Relaxed structures: P-3m1 SiTe2(01-11) on Aem2 Ta3S2(010)

3 cells of SiTe2(01-11) on 2 of Ta3S2(010), with [1-101] along [101]; the film is strained by −0.8% and −1.1% in the plane and +1.0% along its normal. The learned potential PET-MAD placed the film on the substrate, for up to three pairs of terminations. DFT then relaxed up to 6 Å on each side of the interface, with the rest of the substrate held and the rest of the film rigid, and the same atoms of each slab alone.

The interface (32 S, 12 Si, 48 Ta and 24 Te atoms), relaxed in r2SCAN+rVV10:
116
Lattice="5.6194 7.4763 0 -5.6194 7.4763 0 0 0 43.2" pbc="T T F"
S 0.596 6.31 7.251
S -2.211 8.636 7.252
S 3.408 8.636 7.252
S 0.596 13.786 7.251
S 0.696 3.051 8.538
S -2.116 4.421 8.536
S 0.696 10.528 8.538
S -2.116 11.898 8.536
Ta -1.421 6.739 8.565
Ta 4.198 6.739 8.565
Ta -4.231 8.211 8.564
Ta 1.389 8.211 8.564
Ta -1.424 2.107 9.471
Ta 1.388 5.37 9.471
Ta -1.424 9.583 9.471
Ta 1.388 12.846 9.471
Ta 1.304 2.588 10.894
Ta -1.508 4.886 10.894
Ta -0.05 7.438 10.941
Ta 5.569 7.438 10.941
Ta -2.86 7.513 10.944
Ta 2.759 7.513 10.944
Ta 1.303 10.064 10.894
Ta -1.508 12.363 10.894
Ta -1.373 2.099 12.339
Ta 1.437 5.378 12.339
Ta -1.373 9.575 12.339
Ta 1.437 12.854 12.339
S 0.707 3.11 13.211
S -2.103 4.367 13.211
S 0.707 10.586 13.211
S -2.103 11.843 13.211
Ta -1.411 6.695 13.353
Ta 4.208 6.694 13.353
Ta -4.221 8.258 13.353
Ta 1.398 8.258 13.353
S 0.696 6.187 14.514
S -2.114 8.766 14.514
S 3.506 8.766 14.514
S 0.696 13.663 14.514
S 0.696 1.29 15.908
S -2.114 6.187 15.908
S 3.506 6.187 15.908
S 0.696 8.766 15.908
Ta -4.221 6.695 17.069
Ta 1.398 6.695 17.069
Ta -1.411 8.258 17.069
Ta 4.208 8.258 17.069
S -2.103 3.11 17.211
S 0.707 4.367 17.211
S -2.103 10.586 17.211
S 0.707 11.843 17.211
Ta 1.437 2.099 18.083
Ta -1.373 5.378 18.083
Ta 1.437 9.575 18.083
Ta -1.373 12.854 18.083
Ta -0.001 0.035 19.497
Ta -1.502 2.566 19.525
Ta 1.304 4.907 19.525
Ta -2.811 7.44 19.495
Ta 2.808 7.439 19.494
Ta -0.001 7.513 19.493
Ta -1.506 10.047 19.532
Ta 1.304 12.385 19.53
Ta 1.402 2.084 20.98
Ta -1.407 5.392 20.977
Ta 1.404 9.567 20.972
Ta -1.407 12.864 20.979
S -2.11 3.079 21.87
S 0.694 4.394 21.864
Ta -4.221 6.721 21.9
Ta 1.392 6.719 21.894
Ta -1.411 8.236 21.892
Ta 4.197 8.227 21.895
S -2.118 10.557 21.89
S 0.699 11.875 21.885
S 0.619 1.146 23.204
S -2.159 6.33 23.197
S 3.433 6.314 23.196
S 0.649 8.644 23.19
Te 1.358 3.678 25.55
Te -2.421 3.54 25.642
Te -0.545 11.102 25.576
Te -3.58 7.28 26.612
Te 0.136 7.288 26.611
Te 3.929 7.326 26.641
Si -0.553 4.889 26.66
Si 3.218 4.939 26.661
Si 1.331 12.361 26.666
Te -1.098 4.766 29.134
Te 2.651 4.784 29.124
Te 0.764 12.257 29.135
Si -3.046 6.794 29.292
Si 0.702 6.79 29.292
Si 4.45 6.812 29.297
Te 0.694 1.203 29.595
Te -1.185 8.67 29.587
Te 2.553 8.678 29.594
Te -3.01 6.331 32
Te 0.737 6.331 32
Te 4.483 6.331 32
Si -4.846 8.21 32.258
Si -1.1 8.21 32.258
Si 2.646 8.21 32.258
Te -1.253 2.823 32.399
Te -3.126 10.3 32.399
Te 0.62 10.3 32.399
Si -1.847 2.752 34.869
Si 1.899 2.752 34.869
Si 0.026 10.228 34.869
Te -4.401 7.817 35.012
Te -0.655 7.817 35.012
Te 3.091 7.817 35.012
Te 0.023 4.024 35.971
Te -1.85 11.5 35.971
Te 1.896 11.5 35.971

The strained slab of P-3m1 SiTe2(01-11) alone (12 Si and 24 Te atoms), relaxed in r2SCAN+rVV10:
36
Lattice="5.6194 7.4763 0 -5.6194 7.4763 0 0 0 24" pbc="T T F"
Te -2.401 3.711 6.766
Te 1.345 3.711 6.765
Te -0.528 11.187 6.766
Si -0.532 4.965 7.879
Si 3.214 4.965 7.879
Te -3.579 7.355 7.863
Te 0.167 7.355 7.863
Te 3.914 7.355 7.863
Si 1.341 12.441 7.879
Te -1.073 4.798 10.352
Te 2.674 4.798 10.352
Te 0.8 12.274 10.352
Si -3.009 6.817 10.54
Si 0.738 6.817 10.54
Si 4.484 6.817 10.54
Te 0.725 1.217 10.839
Te -1.148 8.694 10.839
Te 2.598 8.694 10.839
Te -2.973 6.36 13.245
Te 0.774 6.36 13.245
Te 4.52 6.36 13.245
Si -4.809 8.239 13.504
Si -1.063 8.239 13.504
Si 2.683 8.239 13.504
Te -1.216 2.852 13.645
Te -3.089 10.328 13.645
Te 0.658 10.328 13.645
Si -1.81 2.781 16.115
Si 1.937 2.781 16.115
Si 0.064 10.257 16.115
Te -4.364 7.846 16.258
Te -0.618 7.846 16.258
Te 3.128 7.846 16.258
Te 0.06 4.053 17.217
Te -1.813 11.529 17.217
Te 1.933 11.529 17.217
